Relaxed point defects in ZnBeGe2N4 (I-4)

Each is one defect in a periodic cell, named by the atoms that it adds and removes. Nearby atoms may have rearranged, and its site needn't be the most stable one. Unless it was free, the lattice is the bulk crystal's, which may come from another functional.

Cu in place of one Ge atom (Be10CuGe19N40Zn10, charge -3), loosely relaxed in r2SCAN:
80
Lattice="4.3516 0 8.6477 -8.7032 4.3516 0 -4.3516 -8.7032 0" pbc="T T T"
Zn -4.349 -4.351 0.004
Ge -10.89 -2.186 0.01
Ge -2.17 -2.163 0.006
Zn -0.004 0 0.019
N -5.465 1.198 1.143
N -5.433 -7.498 1.195
N -7.591 -5.545 1.155
N -3.249 -5.533 1.176
N -9.813 -3.163 1.178
N -5.464 -3.172 1.163
N -1.109 -3.182 1.161
N -7.594 -1.185 1.161
N -3.25 -1.184 1.165
N -7.618 3.149 1.187
Ge -6.522 0.019 2.137
Be -4.351 2.175 2.141
Be -4.358 -6.531 2.191
Ge -10.903 -4.354 2.162
Ge -6.521 -4.377 2.16
Ge -2.19 -4.344 2.181
Be -8.716 -2.174 2.16
Be -4.347 -2.172 2.151
Be -0.007 -2.165 2.161
Ge -2.164 0.008 2.16
N -7.707 -3.285 3.147
N -3.382 -3.256 3.135
N -5.358 -1.064 3.147
N -0.986 -1.091 3.138
N -3.372 1.077 3.143
N -3.36 -7.634 3.179
N -5.34 -5.415 3.178
N -9.687 -1.068 3.152
N -7.702 1.071 3.154
N -5.346 3.283 3.15
Ge -8.703 -4.352 4.316
Ge -0.007 -4.342 4.318
Zn -6.532 -2.175 4.313
Zn -2.176 -2.172 4.31
Ge -4.34 -0.006 4.311
Zn -6.522 2.18 4.319
Zn -2.234 -6.515 4.385
Ge -4.318 -4.372 4.373
Ge -0.039 0.023 4.367
Zn -2.119 2.16 4.383
N -3.16 -5.214 5.445
N -1.192 0.863 5.446
N -7.648 -5.35 5.471
N -9.756 -3.355 5.472
N -5.457 -3.354 5.478
N -1.035 -3.318 5.482
N -7.636 -0.984 5.479
N -3.321 -1.034 5.48
N 1.1 -0.995 5.478
N -5.42 0.979 5.478
Cu -4.343 -6.529 6.496
Ge -0.029 -6.504 6.486
Be -6.547 -4.36 6.51
Be -2.192 -4.34 6.459
Ge -4.382 -2.201 6.484
Ge 0.023 -2.146 6.484
Be -6.531 0.002 6.486
Be -2.168 -0.009 6.455
Be 2.189 0.016 6.511
Ge -4.327 2.153 6.481
N -1.181 -5.423 7.489
N -5.662 -5.323 7.521
N -7.569 -3.21 7.493
N -3.182 -3.23 7.495
N 1.191 -3.242 7.491
N -5.549 -1.107 7.491
N -1.177 -1.117 7.492
N 1.317 0.983 7.526
N -3.174 1.078 7.488
N -5.492 3.213 7.486
Ge -2.193 -6.566 8.604
Zn -4.362 -4.411 8.593
Ge -2.175 -2.178 8.642
Zn -4.353 0 8.647
Zn 0.012 0.065 8.584
Ge -2.154 2.223 8.592

Cu in place of one Ge atom (Be10CuGe19N40Zn10, charge +1, atomic moments summing to 1.7 μB), loosely relaxed in r2SCAN:
80
Lattice="4.3516 0 8.6477 -8.7032 4.3516 0 -4.3516 -8.7032 0" pbc="T T T"
Ge -6.518 -6.513 0.001
Zn -8.697 -4.355 0.003
Zn -4.353 -4.351 -0.001
Ge -6.532 -2.187 0.011
N -5.451 -7.513 1.153
N -7.597 -5.535 1.169
N -3.244 -5.537 1.155
N -9.812 -3.177 1.158
N -5.454 -3.174 1.167
N -1.102 -3.176 1.152
N -7.601 -1.184 1.167
N -3.248 -1.184 1.155
N -5.458 1.181 1.165
N -7.605 3.155 1.15
Be -4.361 -6.525 2.147
Ge -2.171 0.01 2.145
Be -8.686 2.161 2.143
Ge -10.886 -4.369 2.151
Ge -6.524 -4.353 2.168
Ge -2.178 -4.357 2.161
Be -8.704 -2.18 2.162
Be -4.351 -2.171 2.161
Ge -6.529 -0.002 2.167
Be -4.352 2.175 2.161
N -3.36 -7.61 3.114
N -0.997 -1.099 3.107
N -5.341 -5.426 3.167
N -7.707 -3.281 3.158
N -3.346 -3.272 3.161
N -9.707 -1.082 3.165
N -5.344 -1.071 3.159
N -7.712 1.073 3.164
N -3.343 1.075 3.164
N -5.359 3.275 3.168
Zn -2.193 -6.556 4.317
Ge -8.695 -4.356 4.314
Ge -4.34 -4.351 4.32
Ge -0.005 -4.357 4.323
Zn -6.525 -2.176 4.324
Zn -2.155 -2.155 4.318
Ge -4.354 0.004 4.314
Cu -0.016 -0.003 4.326
Zn -2.134 2.142 4.328
Zn -6.57 2.21 4.33
N -7.614 -5.362 5.472
N -3.269 -5.351 5.479
N -9.766 -3.367 5.481
N -5.416 -3.365 5.482
N -1.075 -3.355 5.481
N -7.631 -0.991 5.482
N -3.287 -0.991 5.482
N 1.07 -0.975 5.55
N -5.438 1.006 5.473
N -1.072 0.982 5.556
Ge -4.321 -6.521 6.498
Be -2.172 -4.35 6.483
Be -6.518 -4.35 6.478
Ge -8.7 -2.173 6.477
Ge -4.353 -2.181 6.482
Ge -0.023 -2.181 6.501
Be -6.539 0.004 6.481
Be -2.177 -0.036 6.496
Be 2.178 0.034 6.497
Ge -4.353 2.176 6.472
N -5.529 -5.454 7.485
N -1.178 -5.451 7.477
N -7.523 -3.251 7.477
N -3.174 -3.251 7.487
N 1.18 -3.248 7.484
N -5.531 -1.1 7.479
N -1.193 -1.109 7.501
N 3.173 -1.103 7.476
N -3.173 1.106 7.48
N 1.192 1.109 7.501
Zn -8.699 -4.347 8.646
Ge -6.526 -2.178 8.638
Ge 2.174 -2.176 8.642
Zn -4.345 -0.009 8.643
Zn -0.001 0.003 8.647
Ge -2.167 2.171 8.641

Cu in place of one Ge atom (Be10CuGe19N40Zn10, charge +3), loosely relaxed in r2SCAN:
80
Lattice="4.3516 0 8.6477 -8.7032 4.3516 0 -4.3516 -8.7032 0" pbc="T T T"
Ge -6.513 -6.55 0.035
Zn -4.346 -4.337 0.025
Ge -2.172 -2.18 0.009
Ge -6.523 -2.143 0.03
Zn -8.736 -0.023 0.01
Zn -8.598 -4.255 0.086
Zn -4.352 -0.069 0.091
Ge -6.722 1.984 0.22
N -7.64 -5.559 1.148
N -9.848 -3.193 1.119
N -5.431 -7.503 1.209
N -3.261 -5.538 1.174
N -5.477 -3.168 1.176
N -1.104 -3.184 1.165
N -7.626 -1.179 1.179
N -3.231 -1.214 1.206
N -5.465 1.147 1.214
N -7.624 3.215 1.168
Ge -6.569 -4.346 2.148
Be -4.355 -6.526 2.173
Ge -2.188 -4.355 2.156
Ge -10.889 -4.337 2.188
Be -8.727 -2.163 2.173
Be -4.36 -2.151 2.153
Be -0.074 -2.215 2.206
Ge -6.561 -0.05 2.234
Ge -2.169 0.005 2.179
Be -4.36 2.172 2.196
N -3.347 -3.242 3.148
N -0.991 -1.105 3.137
N -3.375 -7.619 3.186
N -5.38 -5.412 3.157
N -7.743 -3.271 3.156
N -9.734 -1.062 3.192
N -5.346 -1.084 3.188
N -7.729 1.073 3.175
N -3.373 1.076 3.153
N -5.367 3.279 3.163
Ge -4.485 -4.196 4.193
Zn -2.165 -6.569 4.307
Ge -8.744 -4.342 4.311
Ge -0.025 -4.332 4.345
Zn -2.174 -2.155 4.341
Zn -6.59 -2.129 4.313
Ge -4.346 0.013 4.331
Ge -0.026 -0.036 4.313
Zn -6.536 2.169 4.34
Zn -2.178 2.171 4.339
N -1.244 0.828 5.393
N -1.095 -7.695 5.506
N -7.624 -5.301 5.489
N -3.329 -5.251 5.458
N -5.47 -3.339 5.501
N -1.067 -3.326 5.52
N -7.656 -0.971 5.498
N -3.319 -1.021 5.49
N 1.082 -0.981 5.494
N -5.408 1.003 5.499
Be -6.777 -4.065 6.248
N -4.099 -5.564 6.357
Be -2.205 -0.073 6.445
Ge -0.052 -6.475 6.489
Ge -4.379 -2.149 6.494
Ge 0.027 -2.142 6.509
Be -6.539 0.029 6.493
Be 2.217 -0.046 6.522
Ge -4.354 2.205 6.473
Be -1.997 -4.159 6.648
Cu -0.073 1.465 6.669
N -1.227 -5.425 7.499
N -7.552 -3.216 7.461
N -3.176 -3.217 7.49
N 1.179 -3.242 7.499
N -5.547 -1.089 7.49
N -1.19 -1.095 7.503
N 3.202 -1.129 7.506
N -3.127 1.145 7.465
N 1.344 0.885 7.666
Zn -0.031 -8.666 8.641
Ge -6.561 -2.154 8.636

Cu in place of one Ge atom (Be10CuGe19N40Zn10, charge -2, atomic moments summing to 0.9 μB), loosely relaxed in r2SCAN:
80
Lattice="4.3516 0 8.6477 -8.7032 4.3516 0 -4.3516 -8.7032 0" pbc="T T T"
Zn -4.347 -4.351 0.005
Ge -10.89 -2.181 0.008
Ge -6.528 -2.181 0.002
Ge -2.168 -2.168 0.004
Zn -8.707 -0.001 0.003
Zn -0.004 0.002 0.01
N -7.592 -5.546 1.142
N -5.46 1.198 1.132
N -5.443 -7.504 1.182
N -3.25 -5.536 1.176
N -9.815 -3.172 1.167
N -5.46 -3.175 1.166
N -1.109 -3.177 1.167
N -7.597 -1.184 1.164
N -3.246 -1.179 1.161
N -7.611 3.16 1.177
Ge -6.521 0.017 2.136
Be -4.35 2.177 2.138
Be -4.361 -6.529 2.189
Ge -6.522 -4.377 2.158
Ge -10.901 -4.35 2.169
Ge -2.187 -4.348 2.176
Be -8.714 -2.178 2.159
Be -4.347 -2.173 2.155
Be -0.002 -2.165 2.161
Ge -2.168 0.009 2.161
N -7.706 -3.287 3.144
N -3.374 -3.265 3.146
N -5.354 -1.062 3.145
N -0.988 -1.077 3.15
N -5.347 3.281 3.149
N -3.365 -7.631 3.188
N -5.342 -5.42 3.186
N -9.697 -1.071 3.162
N -7.702 1.072 3.151
N -3.363 1.079 3.153
Ge -8.703 -4.353 4.312
Ge -0.002 -4.342 4.317
Zn -6.532 -2.174 4.307
Zn -2.175 -2.173 4.315
Ge -4.344 -0.007 4.313
Zn -6.522 2.177 4.318
Zn -2.223 -6.507 4.384
Ge -4.326 -4.358 4.37
Ge -0.031 0.01 4.37
Zn -2.132 2.152 4.382
N -7.649 -5.35 5.472
N -3.19 -5.232 5.485
N -9.757 -3.356 5.471
N -5.455 -3.349 5.48
N -1.04 -3.325 5.481
N -7.632 -0.985 5.477
N -3.313 -1.026 5.481
N 1.097 -1 5.481
N -1.163 0.884 5.493
N -5.42 0.98 5.479
Cu -4.356 -6.521 6.487
Ge -0.02 -6.507 6.48
Be -6.555 -4.348 6.499
Be -2.181 -4.33 6.467
Ge -4.377 -2.194 6.486
Ge 0.02 -2.155 6.487
Be -6.53 0.002 6.485
Be -2.178 -0.018 6.47
Be 2.195 0.006 6.502
Ge -4.335 2.156 6.481
N -5.643 -5.354 7.478
N -1.174 -5.426 7.485
N -7.559 -3.215 7.49
N -3.181 -3.232 7.496
N 1.19 -3.244 7.491
N -5.547 -1.105 7.491
N -1.178 -1.119 7.496
N 1.293 1.014 7.482
N -3.179 1.081 7.49
N -5.5 3.219 7.486
Ge -2.181 -6.559 8.601
Zn -4.371 -4.398 8.596
Zn 0.023 0.049 8.588
Ge -2.168 2.215 8.597

Cu in place of one Ge atom (Be10CuGe19N40Zn10, atomic moments summing to 2.5 μB), relaxed in r2SCAN:
80
Lattice="4.3516 0 8.6477 -8.7032 4.3516 0 -4.3516 -8.7032 0" pbc="T T T"
Ge -6.524 -6.519 -0.001
Zn -13.051 -4.352 0.002
Zn -8.699 -4.356 0.002
Ge -6.527 -2.183 0.004
N -5.456 -7.515 1.153
N -7.597 -5.535 1.167
N -3.244 -5.535 1.157
N -9.807 -3.173 1.158
N -5.454 -3.173 1.166
N -1.104 -3.176 1.156
N -7.598 -1.188 1.165
N -3.25 -1.185 1.154
N -5.455 1.18 1.162
N -7.597 3.157 1.153
Be -4.359 -6.534 2.158
Ge -10.884 -4.364 2.157
Ge -6.525 -4.353 2.166
Ge -2.178 -4.355 2.162
Be -8.706 -2.18 2.163
Be -4.35 -2.17 2.161
Ge -6.526 -0.002 2.162
Ge -2.171 0.005 2.154
Be -8.691 2.174 2.152
Be -4.352 2.175 2.161
N -3.352 -7.61 3.11
N -1 -1.104 3.103
N -5.344 -5.421 3.166
N -7.708 -3.281 3.16
N -3.349 -3.273 3.162
N -9.706 -1.08 3.165
N -5.344 -1.071 3.16
N -7.708 1.067 3.161
N -3.351 1.073 3.159
N -5.348 3.277 3.162
Zn -2.197 -6.555 4.319
Ge -8.7 -4.356 4.321
Ge -4.343 -4.351 4.323
Ge -0.003 -4.354 4.323
Zn -6.525 -2.176 4.324
Zn -2.15 -2.154 4.319
Ge -4.349 0.002 4.32
Cu -0.01 -0.002 4.321
Zn -6.552 2.199 4.327
Zn -2.149 2.151 4.329
N -7.626 -5.353 5.48
N -3.276 -5.35 5.483
N -9.769 -3.361 5.483
N -5.421 -3.365 5.484
N -1.07 -3.357 5.484
N -7.631 -0.992 5.484
N -3.282 -0.996 5.482
N 1.102 -0.997 5.537
N -5.427 0.996 5.478
N -1.101 0.997 5.544
Ge -4.344 -6.533 6.486
Be -6.526 -4.352 6.483
Be -2.175 -4.351 6.482
Ge -8.703 -2.174 6.479
Ge -4.352 -2.179 6.478
Ge -0.004 -2.169 6.487
Be -6.533 0.003 6.483
Be -2.175 -0.016 6.49
Be 2.172 0.018 6.49
Ge -4.353 2.175 6.479
N -5.53 -5.451 7.486
N -1.18 -5.452 7.479
N 1.181 -3.252 7.486
N -7.523 -3.246 7.482
N -3.173 -3.248 7.485
N -5.53 -1.104 7.479
N -1.189 -1.109 7.492
N 3.174 -1.104 7.485
N -3.175 1.106 7.488
N 1.189 1.11 7.492
Zn -0.001 -4.351 8.647
Ge -6.525 -2.176 8.643
Ge 2.175 -2.178 8.644
Zn -4.347 -0.006 8.646
Zn 0 0.003 8.642
Ge -2.168 2.173 8.642

Cu in place of one Ge atom (Be10CuGe19N40Zn10, charge +2, atomic moments summing to 0.8 μB), relaxed in r2SCAN:
80
Lattice="4.3516 0 8.6477 -8.7032 4.3516 0 -4.3516 -8.7032 0" pbc="T T T"
Zn -8.697 -4.355 0.002
Zn -4.357 -4.353 0
Ge -6.534 -2.187 0.017
Zn -4.354 0.002 0.003
N -5.451 -7.508 1.144
N -7.603 3.153 1.139
N -7.601 -5.534 1.17
N -3.246 -5.534 1.159
N -9.814 -3.175 1.159
N -5.45 -3.175 1.171
N -1.101 -3.174 1.158
N -7.606 -1.186 1.174
N -3.243 -1.183 1.158
N -5.457 1.179 1.166
Be -4.37 -6.52 2.139
Ge -10.875 -4.387 2.138
Ge -2.178 0.03 2.135
Be -8.666 2.162 2.133
Ge -6.525 -4.351 2.169
Ge -2.176 -4.357 2.163
Be -8.702 -2.187 2.165
Be -4.349 -2.162 2.164
Ge -6.527 -0.004 2.167
Be -4.352 2.174 2.163
N -3.385 -7.641 3.097
N -0.975 -1.072 3.092
N -5.337 -5.421 3.17
N -7.708 -3.283 3.161
N -3.335 -3.259 3.168
N -9.722 -1.095 3.172
N -5.345 -1.071 3.162
N -7.719 1.068 3.165
N -3.341 1.08 3.168
N -5.362 3.269 3.173
Zn -2.21 -6.576 4.316
Ge -8.694 -4.359 4.315
Ge -0.008 -4.36 4.328
Ge -4.34 -4.342 4.326
Zn -6.526 -2.175 4.324
Zn -2.139 -2.131 4.312
Ge -4.355 0.006 4.313
Cu -0.008 -0.007 4.322
Zn -2.13 2.145 4.332
Zn -6.573 2.206 4.332
N -7.612 -5.363 5.474
N -3.268 -5.358 5.473
N -9.773 -3.369 5.477
N -5.416 -3.359 5.486
N -1.08 -3.345 5.476
N -7.633 -0.992 5.483
N -3.282 -0.988 5.478
N -5.44 1.007 5.474
N 1.065 -0.977 5.552
N -1.07 0.972 5.554
Ge -4.32 -6.524 6.502
Be -6.517 -4.349 6.477
Be -2.172 -4.346 6.483
Ge -8.702 -2.174 6.474
Ge -4.35 -2.175 6.482
Ge -0.025 -2.182 6.511
Be -6.538 0.004 6.481
Be -2.174 -0.038 6.502
Be 2.184 0.035 6.504
Ge -4.351 2.174 6.473
N -5.526 -5.456 7.484
N -1.182 -5.449 7.474
N 1.178 -3.253 7.489
N -7.525 -3.25 7.476
N -3.177 -3.25 7.49
N -5.532 -1.096 7.482
N -1.194 -1.11 7.508
N 3.173 -1.104 7.476
N -3.174 1.1 7.48
N 1.191 1.104 7.501
Ge -2.171 -6.506 8.646
Zn -8.698 -4.346 8.641
Ge -6.528 -2.176 8.636
Ge 2.178 -2.176 8.642
Zn -4.343 -0.011 8.645
Ge -2.162 2.163 8.636

Cu in place of one Ge atom (Be10CuGe19N40Zn10, charge -1, atomic moments summing to 1.7 μB), loosely relaxed in r2SCAN:
80
Lattice="4.3516 0 8.6477 -8.7032 4.3516 0 -4.3516 -8.7032 0" pbc="T T T"
Zn -4.351 -4.351 0.003
Ge -10.885 -2.178 0.005
Ge -6.529 -2.18 0.003
Ge -2.173 -2.171 0.002
Zn -8.703 -0.001 0.001
Zn -0.002 0.001 0.007
N -5.458 -7.51 1.163
N -7.597 -5.539 1.158
N -3.25 -5.537 1.17
N -9.812 -3.17 1.168
N -5.46 -3.173 1.167
N -1.107 -3.176 1.162
N -7.599 -1.185 1.167
N -3.249 -1.178 1.158
N -5.455 1.189 1.152
N -7.599 3.163 1.164
Ge -6.526 0.01 2.149
Be -4.361 -6.524 2.173
Ge -10.892 -4.35 2.167
Ge -6.523 -4.366 2.164
Ge -2.185 -4.347 2.168
Be -8.709 -2.18 2.164
Be -4.351 -2.17 2.155
Ge -2.174 0.006 2.158
Be -8.703 2.174 2.154
Be -4.352 2.182 2.154
N -3.368 -3.261 3.14
N -0.989 -1.079 3.141
N -3.367 -7.631 3.176
N -5.341 -5.421 3.181
N -7.708 -3.284 3.154
N -9.709 -1.072 3.171
N -5.35 -1.064 3.152
N -7.707 1.072 3.155
N -3.351 1.078 3.167
N -5.347 3.283 3.159
Ge -8.703 -4.35 4.322
Ge -4.329 -4.343 4.343
Ge -0.002 -4.345 4.322
Zn -6.53 -2.173 4.315
Zn -2.174 -2.173 4.314
Ge -4.346 -0.005 4.32
Ge -0.023 -0.005 4.342
Zn -6.524 2.175 4.323
Zn -2.219 -6.514 4.37
Zn -2.136 2.161 4.373
N -7.64 -5.349 5.483
N -3.208 -5.236 5.482
N -9.769 -3.356 5.481
N -5.441 -3.355 5.48
N -1.046 -3.329 5.481
N -7.633 -0.988 5.482
N -3.305 -1.022 5.483
N 1.085 -0.996 5.481
N -1.143 0.886 5.491
N -5.42 0.985 5.484
Cu -4.355 -6.522 6.405
Ge -0.008 -6.519 6.483
Be -6.526 -4.356 6.487
Be -2.174 -4.324 6.469
Ge -4.37 -2.19 6.488
Ge 0.011 -2.16 6.489
Be -6.53 0.002 6.487
Be -2.184 -0.026 6.475
Be 2.165 0.013 6.486
Ge -4.347 2.169 6.487
N -5.573 -5.395 7.492
N -1.175 -5.439 7.481
N -7.534 -3.237 7.488
N -3.177 -3.237 7.494
N 1.185 -3.244 7.49
N -5.541 -1.105 7.489
N -1.184 -1.114 7.494
N 3.178 -1.109 7.485
N -3.177 1.093 7.487
N 1.219 1.053 7.492
Ge -2.19 -6.532 8.615
Zn -4.357 -4.374 8.627
Zn 0.005 0.025 8.618
Ge -2.159 2.189 8.615
